Relaxed structures from a DFT study of the Σ31 (651)[-111] symmetric tilt grain boundary in fcc Al

They can include metastable forms and reference structures, such as a clean host or a free molecule. Learned potentials proposed many of the starting structures, and made any amorphous part.

One form of the boundary (Al110), relaxed in r2SCAN:
110
Lattice="6.9189 0 0 -2.3063 9.08 0 0 0 28.5712" pbc="T T T"
Al -0.015 8.786 0.109
Al 0.008 1.312 0.48
Al 4.622 2.929 0.724
Al 2.306 4.54 0.932
Al -0.009 6.151 1.139
Al 4.605 7.768 1.384
Al 4.628 0.294 1.754
Al 2.317 1.903 2
Al 0.003 3.499 2.228
Al 4.6 5.117 2.442
Al 2.288 6.743 2.651
Al 0.004 8.367 2.872
Al 0.023 0.888 3.302
Al 4.619 2.478 3.542
Al 2.298 4.085 3.751
Al -0.024 5.685 3.914
Al 4.591 7.337 4.121
Al 2.364 8.974 4.621
Al 2.344 1.493 4.87
Al -0.006 3.055 5.083
Al 4.592 4.653 5.248
Al 2.274 6.316 5.385
Al -0.018 7.937 5.518
Al 0.094 0.536 6.264
Al 4.627 2.05 6.501
Al 2.299 3.672 6.62
Al -0.011 5.288 6.682
Al 4.575 6.958 6.768
Al 2.375 1.247 8.075
Al -0.005 2.751 8.075
Al 4.618 4.403 8.075
Al 2.304 6.052 8.075
Al 0.052 7.656 8.075
Al 2.662 8.791 8.075
Al 4.575 6.958 9.381
Al 2.299 3.672 9.529
Al -0.011 5.288 9.467
Al 4.627 2.05 9.649
Al 0.094 0.536 9.885
Al -0.018 7.937 10.631
Al 2.274 6.316 10.764
Al 4.592 4.653 10.902
Al -0.006 3.055 11.066
Al 2.344 1.493 11.28
Al 2.364 8.974 11.529
Al 4.591 7.337 12.028
Al -0.024 5.685 12.236
Al 2.298 4.085 12.398
Al 4.619 2.478 12.607
Al 0.023 0.888 12.847
Al 0.004 8.367 13.277
Al 2.288 6.743 13.498
Al 4.6 5.117 13.708
Al 0.003 3.499 13.922
Al 2.317 1.903 14.149
Al 4.628 0.294 14.395
Al 4.605 7.768 14.766
Al -0.009 6.151 15.01
Al 2.306 4.54 15.217
Al 4.622 2.929 15.425
Al 0.008 1.312 15.669
Al -0.015 8.786 16.04
Al 2.295 7.177 16.286
Al 4.609 5.581 16.513
Al 0.012 3.962 16.727
Al 2.324 2.337 16.937
Al 4.609 0.713 17.158
Al 4.589 8.192 17.587
Al -0.007 6.602 17.827
Al 2.315 4.995 18.037
Al 4.636 3.395 18.199
Al 0.021 1.743 18.407
Al 2.249 0.106 18.906
Al 2.269 7.587 19.155
Al 4.618 6.025 19.369
Al 0.02 4.427 19.533
Al 2.339 2.764 19.671
Al 4.631 1.143 19.804
Al 4.519 8.544 20.55
Al -0.014 7.03 20.786
Al 2.314 5.408 20.906
Al 4.624 3.792 20.968
Al 0.038 2.122 21.054
Al 1.95 0.289 22.36
Al 4.56 1.424 22.36
Al 2.309 3.028 22.36
Al -0.005 4.677 22.36
Al 4.618 6.329 22.36
Al 2.237 7.833 22.36
Al 0.038 2.122 23.666
Al 4.624 3.792 23.752
Al 2.314 5.408 23.814
Al -0.014 7.03 23.934
Al 4.519 8.544 24.171
Al 4.631 1.143 24.917
Al 2.339 2.764 25.05
Al 0.02 4.427 25.187
Al 4.618 6.025 25.351
Al 2.269 7.587 25.565
Al 2.249 0.106 25.814
Al 0.021 1.743 26.314
Al 4.636 3.395 26.521
Al 2.315 4.995 26.684
Al -0.007 6.602 26.893
Al 4.589 8.192 27.133
Al 4.609 0.713 27.563
Al 2.324 2.337 27.784
Al 0.012 3.962 27.993
Al 4.609 5.581 28.207
Al 2.295 7.177 28.435

One form of the boundary (Al216), relaxed in r2SCAN:
216
Lattice="13.8379 0 0 -2.3063 9.08 0 0 0 28.109" pbc="T T T"
Al 1.137 7.998 0.054
Al 8.087 7.987 0.17
Al 1.139 0.509 0.36
Al 8.079 0.506 0.499
Al 5.752 2.108 0.687
Al 12.696 2.104 0.726
Al 3.463 3.713 0.901
Al 10.383 3.738 0.964
Al 1.149 5.342 1.118
Al 8.069 5.367 1.182
Al -1.164 6.976 1.357
Al 5.779 6.972 1.396
Al 3.453 8.574 1.583
Al 10.392 8.571 1.723
Al 3.445 1.093 1.913
Al 10.394 1.082 2.028
Al 1.15 2.677 2.204
Al 8.071 2.713 2.254
Al 5.757 4.317 2.432
Al 12.676 4.3 2.434
Al 3.455 5.918 2.597
Al 10.361 5.945 2.667
Al 1.137 7.556 2.816
Al 8.121 7.566 3.06
Al 1.171 0.077 3.275
Al 8.11 0.095 3.286
Al 5.767 1.688 3.489
Al 12.702 1.653 3.552
Al 3.443 3.258 3.71
Al 10.376 3.267 3.758
Al 1.133 4.87 3.889
Al 8.041 4.93 3.964
Al -1.194 6.516 4.092
Al 5.778 6.561 4.13
Al 3.45 8.159 4.26
Al 10.468 8.161 4.688
Al 3.483 0.688 4.827
Al 10.433 0.66 4.897
Al 1.138 2.24 5.091
Al 8.087 2.275 5.076
Al 12.663 3.84 5.243
Al 5.742 3.875 5.223
Al 3.444 5.476 5.323
Al 10.326 5.481 5.386
Al 1.086 7.118 5.467
Al 8.242 7.218 6.088
Al 5.851 8.806 6.178
Al 5.802 1.335 6.401
Al -1.021 8.831 6.38
Al 12.687 1.245 6.548
Al 10.361 2.834 6.641
Al 3.439 2.895 6.593
Al 1.125 4.52 6.672
Al 8.033 4.501 6.71
Al -1.271 6.154 6.75
Al 5.774 6.15 6.765
Al 3.379 7.754 6.81
Al 10.364 0.268 8.068
Al 3.637 0.514 8.068
Al 8.058 1.906 8.068
Al 1.163 2.017 8.068
Al 5.745 3.599 8.068
Al 12.665 3.633 8.068
Al 3.435 5.274 8.068
Al 10.274 5.274 8.068
Al 0.996 6.93 8.068
Al 10.563 7.964 8.068
Al 3.379 7.754 9.327
Al 8.033 4.501 9.427
Al 5.774 6.15 9.372
Al -1.271 6.154 9.387
Al 10.361 2.834 9.495
Al 3.439 2.895 9.544
Al 1.125 4.52 9.465
Al 12.687 1.245 9.589
Al 5.802 1.335 9.736
Al -1.021 8.831 9.757
Al 8.242 7.218 10.049
Al 5.851 8.806 9.959
Al 1.086 7.118 10.67
Al 3.444 5.476 10.813
Al 10.326 5.481 10.75
Al 12.663 3.84 10.893
Al 5.742 3.875 10.914
Al 1.138 2.24 11.046
Al 8.087 2.275 11.061
Al 10.433 0.66 11.24
Al 3.483 0.688 11.31
Al 10.468 8.161 11.449
Al 3.45 8.159 11.877
Al -1.194 6.516 12.044
Al 5.778 6.561 12.007
Al 1.133 4.87 12.247
Al 8.041 4.93 12.173
Al 3.443 3.258 12.427
Al 10.376 3.267 12.378
Al 5.767 1.688 12.648
Al 12.702 1.653 12.585
Al 1.171 0.077 12.862
Al 8.11 0.095 12.851
Al 8.121 7.566 13.077
Al 1.137 7.556 13.321
Al 3.455 5.918 13.54
Al 10.361 5.945 13.47
Al 5.757 4.317 13.705
Al 12.676 4.3 13.702
Al 1.15 2.677 13.933
Al 8.071 2.713 13.883
Al 10.394 1.082 14.109
Al 3.445 1.093 14.224
Al 10.392 8.571 14.414
Al 3.453 8.574 14.554
Al 5.779 6.972 14.741
Al -1.164 6.976 14.78
Al 1.149 5.342 15.018
Al 8.069 5.367 14.955
Al 3.463 3.713 15.236
Al 10.383 3.738 15.173
Al 12.696 2.104 15.411
Al 5.752 2.108 15.45
Al 8.079 0.506 15.638
Al 1.139 0.509 15.777
Al 8.087 7.987 15.967
Al 1.137 7.998 16.083
Al 3.461 6.367 16.308
Al 10.381 6.403 16.258
Al -1.145 4.779 16.489
Al 5.774 4.763 16.487
Al 1.171 3.135 16.722
Al 8.077 3.162 16.652
Al 10.394 1.524 16.87
Al 3.41 1.514 17.114
Al 3.421 8.985 17.34
Al 10.36 9.003 17.329
Al 5.765 7.392 17.544
Al -1.17 7.427 17.607
Al 1.156 5.813 17.813
Al 8.089 5.822 17.764
Al 10.398 4.21 17.944
Al 3.491 4.15 18.018
Al 12.725 2.564 18.147
Al 5.753 2.519 18.185
Al 8.081 0.921 18.315
Al 1.064 0.919 18.743
Al 8.049 8.392 18.882
Al 1.098 8.42 18.951
Al 3.445 6.805 19.131
Al 10.394 6.84 19.145
Al -1.131 5.24 19.298
Al 5.789 5.205 19.277
Al 1.206 3.599 19.441
Al 8.087 3.604 19.378
Al 10.445 1.962 19.521
Al 3.29 1.862 20.143
Al 5.681 0.274 20.233
Al 12.552 0.249 20.435
Al 5.73 7.745 20.456
Al 8.092 6.185 20.647
Al -1.156 7.835 20.602
Al 10.407 4.56 20.726
Al 1.17 6.245 20.696
Al 5.758 2.93 20.82
Al 12.802 2.926 20.804
Al 3.498 4.579 20.764
Al 8.153 1.326 20.865
Al 0.968 1.116 22.123
Al 10.536 2.15 22.123
Al 1.257 3.806 22.123
Al 8.097 3.806 22.123
Al -1.133 5.446 22.123
Al 5.786 5.481 22.123
Al 10.369 7.063 22.123
Al 3.474 7.174 22.123
Al 7.894 8.566 22.123
Al 1.167 8.812 22.123
Al 8.153 1.326 23.381
Al 5.758 2.93 23.426
Al 12.802 2.926 23.441
Al 3.498 4.579 23.481
Al 10.407 4.56 23.52
Al 1.17 6.245 23.55
Al 8.092 6.185 23.599
Al -1.156 7.835 23.644
Al 12.552 0.249 23.811
Al 5.73 7.745 23.79
Al 5.681 0.274 24.013
Al 3.29 1.862 24.103
Al 10.445 1.962 24.725
Al 1.206 3.599 24.805
Al 8.087 3.604 24.868
Al -1.131 5.24 24.948
Al 5.789 5.205 24.969
Al 3.445 6.805 25.115
Al 10.394 6.84 25.1
Al 1.098 8.42 25.295
Al 8.049 8.392 25.364
Al 1.064 0.919 25.503
Al 8.081 0.921 25.931
Al 5.753 2.519 26.061
Al 12.725 2.564 26.099
Al 3.491 4.15 26.227
Al 10.398 4.21 26.302
Al 1.156 5.813 26.433
Al 8.089 5.822 26.482
Al -1.17 7.427 26.639
Al 5.765 7.392 26.702
Al 3.421 8.985 26.906
Al 10.36 9.003 26.916
Al 3.41 1.514 27.132
Al 10.394 1.524 27.375
Al 1.171 3.135 27.524
Al 8.077 3.162 27.594
Al -1.145 4.779 27.757
Al 5.774 4.763 27.759
Al 3.461 6.367 27.938
Al 10.381 6.403 27.987

One form of the boundary (Al216), relaxed in r2SCAN:
216
Lattice="9.2253 -9.08 0 4.6126 9.08 0 0 0 28.1294" pbc="T T T"
Al 11.535 -3.46 0.152
Al 4.613 -3.441 0.21
Al 9.237 -1.858 0.401
Al 2.295 -1.826 0.47
Al 6.91 -0.229 0.636
Al 4.607 8.854 0.647
Al 11.541 1.377 0.808
Al 4.585 1.406 0.877
Al 9.222 3.009 1.033
Al 2.341 3.028 1.251
Al 9.261 -4.447 1.436
Al 6.941 4.622 1.534
Al 6.931 -2.847 1.706
Al 4.624 6.202 1.753
Al 11.537 -1.289 1.926
Al 4.591 -1.255 1.959
Al 9.217 0.335 2.093
Al 2.265 0.388 2.174
Al 9.238 -7.061 2.339
Al 6.879 1.982 2.305
Al 6.921 -5.461 2.468
Al 4.686 3.629 2.885
Al 11.58 -3.873 3.073
Al 4.648 -3.849 3.074
Al 9.241 -2.275 3.255
Al 6.903 6.803 3.325
Al 6.901 -0.665 3.429
Al 11.52 0.918 3.543
Al 4.585 8.388 3.457
Al 4.555 0.966 3.595
Al 9.167 2.571 3.684
Al 2.472 2.698 4.311
Al 9.31 -4.811 4.376
Al 6.96 -3.199 4.636
Al 7.039 4.288 4.571
Al 4.606 5.787 4.747
Al 11.509 -1.699 4.842
Al 4.599 -1.639 4.822
Al 2.263 -0.009 4.92
Al 9.202 -0.048 4.89
Al 9.224 -7.468 4.979
Al 6.848 -5.87 5.024
Al 6.812 1.62 4.967
Al 11.51 -4.262 6.284
Al 4.776 -4.045 6.284
Al 9.214 -2.613 6.284
Al 6.9 -0.907 6.284
Al 11.504 0.717 6.284
Al 4.505 0.762 6.284
Al 9.089 2.369 6.284
Al 4.806 3.44 6.284
Al 6.924 6.535 6.284
Al 4.593 8.157 6.284
Al 6.848 -5.87 7.545
Al 9.224 -7.468 7.589
Al 2.263 -0.009 7.648
Al 6.812 1.62 7.601
Al 11.509 -1.699 7.726
Al 4.599 -1.639 7.746
Al 9.202 -0.048 7.678
Al 4.606 5.787 7.821
Al 6.96 -3.199 7.932
Al 7.039 4.288 7.998
Al 9.31 -4.811 8.192
Al 2.472 2.698 8.257
Al 9.167 2.571 8.884
Al 11.52 0.918 9.025
Al 4.555 0.966 8.974
Al 6.901 -0.665 9.139
Al 4.585 8.388 9.111
Al 6.903 6.803 9.244
Al 9.241 -2.275 9.313
Al 11.58 -3.873 9.495
Al 4.648 -3.849 9.495
Al 4.686 3.629 9.683
Al 6.921 -5.461 10.1
Al 9.238 -7.061 10.229
Al 6.879 1.982 10.263
Al 2.265 0.388 10.394
Al 9.217 0.335 10.475
Al 4.591 -1.255 10.609
Al 11.537 -1.289 10.642
Al 4.624 6.202 10.816
Al 6.931 -2.847 10.862
Al 6.941 4.622 11.034
Al 9.261 -4.447 11.132
Al 2.341 3.028 11.318
Al 9.222 3.009 11.535
Al 4.585 1.406 11.691
Al 11.541 1.377 11.761
Al 6.91 -0.229 11.932
Al 4.607 8.854 11.922
Al 2.295 -1.826 12.098
Al 9.237 -1.858 12.168
Al 11.535 -3.46 12.417
Al 4.613 -3.441 12.358
Al 4.613 4.028 12.619
Al 6.929 -5.041 12.791
Al 9.239 -6.639 12.987
Al 6.907 2.421 12.981
Al 2.292 0.835 13.183
Al 9.234 0.795 13.236
Al 4.604 -0.795 13.397
Al 11.546 -0.835 13.45
Al 4.599 6.639 13.646
Al 6.931 -2.421 13.652
Al 6.908 5.041 13.842
Al 9.225 -4.028 14.014
Al 2.303 3.46 14.216
Al 9.225 3.441 14.275
Al 11.543 1.826 14.535
Al 4.601 1.858 14.465
Al 9.231 -8.854 14.711
Al 6.928 0.229 14.701
Al 2.297 -1.377 14.872
Al 9.253 -1.406 14.942
Al 4.616 -3.009 15.098
Al 11.497 -3.028 15.315
Al 4.577 4.447 15.501
Al 6.897 -4.622 15.599
Al 9.214 -6.202 15.817
Al 6.907 2.847 15.771
Al 2.3 1.289 15.991
Al 9.247 1.255 16.024
Al 11.572 -0.388 16.239
Al 4.621 -0.335 16.158
Al 6.959 -1.982 16.37
Al 4.6 7.061 16.404
Al 6.917 5.461 16.533
Al 9.152 -3.629 16.95
Al 9.19 3.849 17.138
Al 2.258 3.873 17.138
Al 4.596 2.275 17.32
Al 6.935 -6.803 17.389
Al 9.253 -8.388 17.522
Al 6.937 0.665 17.494
Al 2.318 -0.918 17.608
Al 4.671 -2.571 17.749
Al 9.283 -0.966 17.659
Al 11.366 -2.698 18.376
Al 4.528 4.811 18.441
Al 6.799 -4.288 18.635
Al 6.878 3.199 18.701
Al 9.232 -5.787 18.812
Al 9.238 1.639 18.887
Al 2.329 1.699 18.907
Al 7.026 -1.62 19.032
Al 4.636 0.048 18.955
Al 11.574 0.009 18.985
Al 4.614 7.468 19.044
Al 6.99 5.87 19.088
Al 9.245 -8.157 20.349
Al 6.914 -6.535 20.349
Al 9.031 -3.44 20.349
Al 4.749 -2.369 20.349
Al 9.333 -0.762 20.349
Al 2.334 -0.717 20.349
Al 6.938 0.907 20.349
Al 4.624 2.613 20.349
Al 9.062 4.045 20.349
Al 2.328 4.262 20.349
Al 6.99 5.87 21.609
Al 7.026 -1.62 21.666
Al 4.636 0.048 21.743
Al 11.574 0.009 21.713
Al 4.614 7.468 21.654
Al 9.238 1.639 21.811
Al 2.329 1.699 21.791
Al 9.232 -5.787 21.886
Al 6.878 3.199 21.997
Al 6.799 -4.288 22.062
Al 11.366 -2.698 22.322
Al 4.528 4.811 22.257
Al 4.671 -2.571 22.949
Al 9.283 -0.966 23.038
Al 2.318 -0.918 23.09
Al 9.253 -8.388 23.176
Al 6.937 0.665 23.204
Al 6.935 -6.803 23.308
Al 4.596 2.275 23.378
Al 9.19 3.849 23.559
Al 2.258 3.873 23.56
Al 9.152 -3.629 23.748
Al 6.917 5.461 24.165
Al 6.959 -1.982 24.328
Al 4.6 7.061 24.294
Al 11.572 -0.388 24.459
Al 4.621 -0.335 24.54
Al 2.3 1.289 24.707
Al 9.247 1.255 24.674
Al 9.214 -6.202 24.88
Al 6.907 2.847 24.927
Al 6.897 -4.622 25.099
Al 4.577 4.447 25.197
Al 11.497 -3.028 25.382
Al 4.616 -3.009 25.6
Al 2.297 -1.377 25.825
Al 9.253 -1.406 25.756
Al 9.231 -8.854 25.986
Al 6.928 0.229 25.997
Al 11.543 1.826 26.163
Al 4.601 1.858 26.232
Al 9.225 3.441 26.423
Al 2.303 3.46 26.481
Al 9.225 -4.028 26.684
Al 6.908 5.041 26.856
Al 6.931 -2.421 27.046
Al 4.599 6.639 27.051
Al 11.546 -0.835 27.248
Al 4.604 -0.795 27.301
Al 2.292 0.835 27.514
Al 9.234 0.795 27.462
Al 9.239 -6.639 27.711
Al 6.907 2.421 27.716
Al 6.929 -5.041 27.906
Al 4.613 4.028 28.079

One form of the boundary (Al108), relaxed in r2SCAN:
108
Lattice="6.9189 0 0 -2.3063 9.08 0 0 0 28.2817" pbc="T T T"
Al 3.469 1.089 0.143
Al 1.155 2.703 0.403
Al 5.761 4.312 0.611
Al 3.45 5.92 0.811
Al 1.148 7.547 1.103
Al 1.185 0.091 1.451
Al 5.788 1.686 1.684
Al 3.459 3.259 1.91
Al 1.135 4.897 2.121
Al -1.17 6.533 2.301
Al 3.467 8.157 2.489
Al 3.509 0.67 3.013
Al 1.167 2.269 3.267
Al 5.75 3.846 3.429
Al 3.444 5.445 3.554
Al 1.115 7.129 3.893
Al -1.043 8.813 4.394
Al 5.796 1.298 4.64
Al 3.45 2.793 4.839
Al 1.147 4.502 4.918
Al -1.146 6.115 4.976
Al 3.452 7.709 5.041
Al 3.572 0.158 6.284
Al 1.177 1.88 6.284
Al 5.771 3.579 6.284
Al 3.44 5.218 6.284
Al 3.452 7.709 7.527
Al 1.147 4.502 7.649
Al -1.146 6.115 7.592
Al 3.45 2.793 7.728
Al 5.796 1.298 7.928
Al -1.043 8.813 8.173
Al 1.115 7.129 8.674
Al 3.444 5.445 9.013
Al 5.75 3.846 9.139
Al 1.167 2.269 9.3
Al 3.509 0.67 9.554
Al 3.467 8.157 10.078
Al -1.17 6.533 10.267
Al 1.135 4.897 10.446
Al 3.459 3.259 10.657
Al 5.788 1.686 10.883
Al 1.185 0.091 11.117
Al 1.148 7.547 11.465
Al 3.45 5.92 11.756
Al 5.761 4.312 11.956
Al 1.155 2.703 12.165
Al 3.469 1.089 12.425
Al 3.456 8.573 12.782
Al -1.156 6.967 13.012
Al 1.148 5.356 13.239
Al 3.464 3.724 13.47
Al 5.769 2.113 13.696
Al 1.157 0.507 13.926
Al 1.144 7.991 14.284
Al 3.458 6.377 14.543
Al -1.149 4.768 14.752
Al 1.163 3.16 14.952
Al 3.465 1.533 15.243
Al 3.428 8.989 15.592
Al -1.175 7.394 15.825
Al 1.154 5.821 16.051
Al 3.478 4.183 16.262
Al 5.783 2.547 16.441
Al 1.145 0.923 16.63
Al 1.103 8.41 17.154
Al 3.446 6.811 17.408
Al -1.137 5.234 17.57
Al 1.169 3.635 17.695
Al 3.498 1.951 18.034
Al 5.656 0.267 18.535
Al -1.184 7.782 18.781
Al 1.162 6.287 18.98
Al 5.759 2.964 19.117
Al 3.465 4.578 19.059
Al 1.16 1.371 19.182
Al 1.173 3.862 20.425
Al -1.159 5.501 20.425
Al 3.436 7.2 20.425
Al 1.04 8.922 20.425
Al 1.16 1.371 21.668
Al 5.759 2.964 21.733
Al 3.465 4.578 21.79
Al 1.162 6.287 21.869
Al -1.184 7.782 22.068
Al 5.656 0.267 22.314
Al 3.498 1.951 22.815
Al 1.169 3.635 23.154
Al -1.137 5.234 23.279
Al 3.446 6.811 23.441
Al 1.103 8.41 23.695
Al 1.145 0.923 24.219
Al 5.783 2.547 24.408
Al 3.478 4.183 24.587
Al 1.154 5.821 24.798
Al -1.175 7.394 25.024
Al 3.428 8.989 25.257
Al 3.465 1.533 25.606
Al 1.163 3.16 25.897
Al -1.149 4.768 26.097
Al 3.458 6.377 26.306
Al 1.144 7.991 26.566
Al 1.157 0.507 26.923
Al 5.769 2.113 27.153
Al 3.464 3.724 27.379
Al 1.148 5.356 27.61
Al -1.156 6.967 27.837
Al 3.456 8.573 28.067

One form of the boundary (Al112), relaxed in r2SCAN:
112
Lattice="6.9189 0 0 -2.3063 9.08 0 0 0 29.1571" pbc="T T T"
Al 4.373 0.179 0.082
Al 2.08 1.785 0.42
Al -0.229 3.376 0.653
Al 4.373 4.984 0.879
Al 2.047 6.6 1.101
Al -0.254 8.23 1.328
Al 6.695 0.775 1.654
Al 4.402 2.369 1.946
Al 2.09 3.96 2.204
Al -0.23 5.54 2.382
Al 4.329 7.191 2.561
Al 2.039 8.825 2.82
Al 2.092 1.359 3.291
Al -0.166 2.982 3.555
Al 4.418 4.553 3.706
Al 2.067 6.167 3.89
Al -0.321 7.732 3.984
Al 6.566 0.359 4.396
Al 4.453 2.032 4.82
Al 2.182 3.562 5.18
Al -0.132 5.202 5.272
Al 4.391 6.786 5.273
Al 1.681 8.502 5.465
Al -1.071 8.735 6.396
Al 0.051 2.417 6.539
Al 4.613 4.238 6.65
Al 2.247 6.033 6.669
Al 2.925 1.456 7.103
Al 2.721 8.654 7.781
Al 4.79 6.864 7.944
Al 0.078 5.231 8.041
Al 2.441 3.801 8.302
Al 4.996 2.227 8.585
Al 0.348 0.627 8.832
Al 0.24 8.012 8.959
Al 2.483 6.409 9.41
Al 4.79 4.759 9.633
Al 0.268 3.198 9.872
Al 2.607 1.587 10.048
Al 2.565 9.068 10.424
Al 4.851 7.453 10.641
Al 0.21 5.84 10.864
Al 2.537 4.209 11.145
Al 4.864 2.604 11.39
Al 0.267 1 11.63
Al 0.247 8.466 11.851
Al 2.541 6.856 12.171
Al 4.845 5.251 12.414
Al 0.239 3.643 12.65
Al 2.556 2.023 12.886
Al 4.86 0.409 13.167
Al 4.849 7.881 13.429
Al 0.238 6.279 13.682
Al 2.543 4.671 13.946
Al 4.861 3.062 14.177
Al 0.255 1.439 14.406
Al 0.239 8.901 14.661
Al 2.533 7.295 14.999
Al 4.842 5.704 15.232
Al 0.239 4.096 15.457
Al 2.565 2.48 15.679
Al 4.867 0.85 15.906
Al -2.083 8.305 16.233
Al 0.211 6.711 16.524
Al 2.522 5.12 16.782
Al 4.843 3.54 16.961
Al 0.284 1.889 17.14
Al 2.573 0.255 17.398
Al 2.521 7.721 17.869
Al 4.779 6.098 18.133
Al 0.195 4.527 18.285
Al 2.546 2.913 18.468
Al 4.934 1.348 18.563
Al -1.953 8.721 18.975
Al 0.16 7.048 19.399
Al 2.431 5.518 19.758
Al 0.221 2.294 19.851
Al 4.745 3.878 19.851
Al 2.931 0.578 20.044
Al 5.684 0.345 20.975
Al 4.562 6.662 21.117
Al 2.365 3.047 21.248
Al -0.001 4.841 21.228
Al 1.687 7.624 21.681
Al 1.892 0.426 22.36
Al -0.178 2.216 22.522
Al 4.535 3.849 22.619
Al 2.171 5.279 22.88
Al -0.384 6.853 23.164
Al 4.264 8.453 23.41
Al 4.373 1.068 23.537
Al 2.13 2.671 23.988
Al -0.178 4.321 24.212
Al 4.344 5.882 24.451
Al 2.006 7.493 24.627
Al 2.048 0.012 25.003
Al -0.239 1.627 25.22
Al 4.402 3.24 25.443
Al 2.076 4.871 25.724
Al -0.251 6.476 25.968
Al 4.346 8.08 26.208
Al 4.365 0.614 26.43
Al 2.072 2.224 26.75
Al -0.233 3.829 26.993
Al 4.373 5.437 27.229
Al 2.057 7.057 27.464
Al -0.247 8.671 27.746
Al -0.237 1.199 28.008
Al 4.375 2.801 28.261
Al 2.07 4.409 28.524
Al -0.248 6.018 28.756
Al 4.357 7.641 28.984

The cleaved cell (Al110), relaxed in r2SCAN:
110
Lattice="6.9189 0 0 -2.3063 9.08 0 0 0 41.5712" pbc="T T F"
Al 0.086 7.508 6.911
Al 2.326 5.924 7.176
Al 4.604 4.308 7.396
Al -0.038 2.676 7.642
Al 2.229 1.008 7.796
Al 2.315 8.51 8.14
Al 4.647 6.954 8.259
Al 0.003 5.29 8.574
Al 2.287 3.655 8.784
Al 4.553 2.032 9.011
Al -0.034 0.443 9.315
Al 0.001 7.911 9.639
Al 2.318 6.288 9.906
Al 4.611 4.705 10.114
Al -0.015 3.081 10.364
Al 2.291 1.47 10.591
Al 2.3 8.934 10.873
Al 4.613 7.319 11.1
Al 0.005 5.713 11.359
Al 2.306 4.098 11.605
Al 4.603 2.494 11.824
Al -0.001 0.878 12.099
Al -0.012 8.353 12.401
Al 2.307 6.746 12.671
Al 4.622 5.149 12.91
Al 0.001 3.536 13.148
Al 2.309 1.912 13.384
Al 4.607 0.306 13.641
Al 4.609 7.786 13.931
Al 0 6.181 14.194
Al 2.305 4.563 14.42
Al 4.616 2.958 14.635
Al -0.004 1.338 14.883
Al -0.024 8.804 15.212
Al 2.294 7.201 15.461
Al 4.608 5.612 15.705
Al 0.008 3.995 15.933
Al 2.313 2.365 16.15
Al 4.594 0.731 16.374
Al 4.585 8.226 16.773
Al -0.008 6.64 17.019
Al 2.311 5.031 17.239
Al 4.626 3.435 17.404
Al 0.006 1.775 17.607
Al 2.24 0.143 18.076
Al 2.265 7.63 18.328
Al 4.615 6.079 18.556
Al 0.014 4.472 18.725
Al 2.329 2.799 18.863
Al 4.613 1.178 18.995
Al 4.512 8.597 19.733
Al -0.011 7.094 19.977
Al 2.313 5.471 20.101
Al 0.019 2.176 20.249
Al 4.613 3.854 20.162
Al 1.927 0.344 21.538
Al 4.523 1.485 21.54
Al 2.295 3.088 21.543
Al -0.006 4.73 21.545
Al 4.621 6.396 21.55
Al 2.244 7.894 21.572
Al 0.036 2.155 22.853
Al 4.624 3.829 22.943
Al 2.32 5.453 23.007
Al -0.002 7.077 23.129
Al 4.553 8.581 23.407
Al 4.643 1.155 24.083
Al 2.352 2.772 24.218
Al 0.036 4.457 24.364
Al 4.636 6.052 24.534
Al 2.292 7.613 24.75
Al 2.277 0.123 25.003
Al 0.038 1.746 25.481
Al 4.655 3.4 25.693
Al 2.337 5.006 25.86
Al 0.02 6.62 26.087
Al 4.62 8.203 26.339
Al 4.629 0.715 26.732
Al 2.346 2.337 26.956
Al 0.039 3.97 27.166
Al 4.644 5.587 27.382
Al 2.332 7.182 27.625
Al 0.013 8.787 27.872
Al 0.032 1.302 28.203
Al 4.649 2.927 28.445
Al 2.346 4.541 28.662
Al 0.032 6.152 28.893
Al 4.636 7.751 29.162
Al 4.631 0.265 29.485
Al 2.33 1.881 29.759
Al 0.032 3.492 29.979
Al 4.648 5.107 30.216
Al 2.333 6.718 30.467
Al 0.02 8.328 30.688
Al 0.011 0.857 30.986
Al 4.624 2.469 31.217
Al 2.333 4.098 31.463
Al 0.041 5.683 31.666
Al 4.64 7.3 31.931
Al 2.293 8.913 32.265
Al 2.275 1.423 32.566
Al 0.007 3.042 32.795
Al 4.641 4.675 33.006
Al 2.362 6.343 33.315
Al 0.033 7.899 33.43
Al -0.051 0.395 33.773
Al 4.596 2.066 33.942
Al 2.328 3.697 34.184
Al 0.049 5.316 34.389
Al 4.719 6.894 34.66
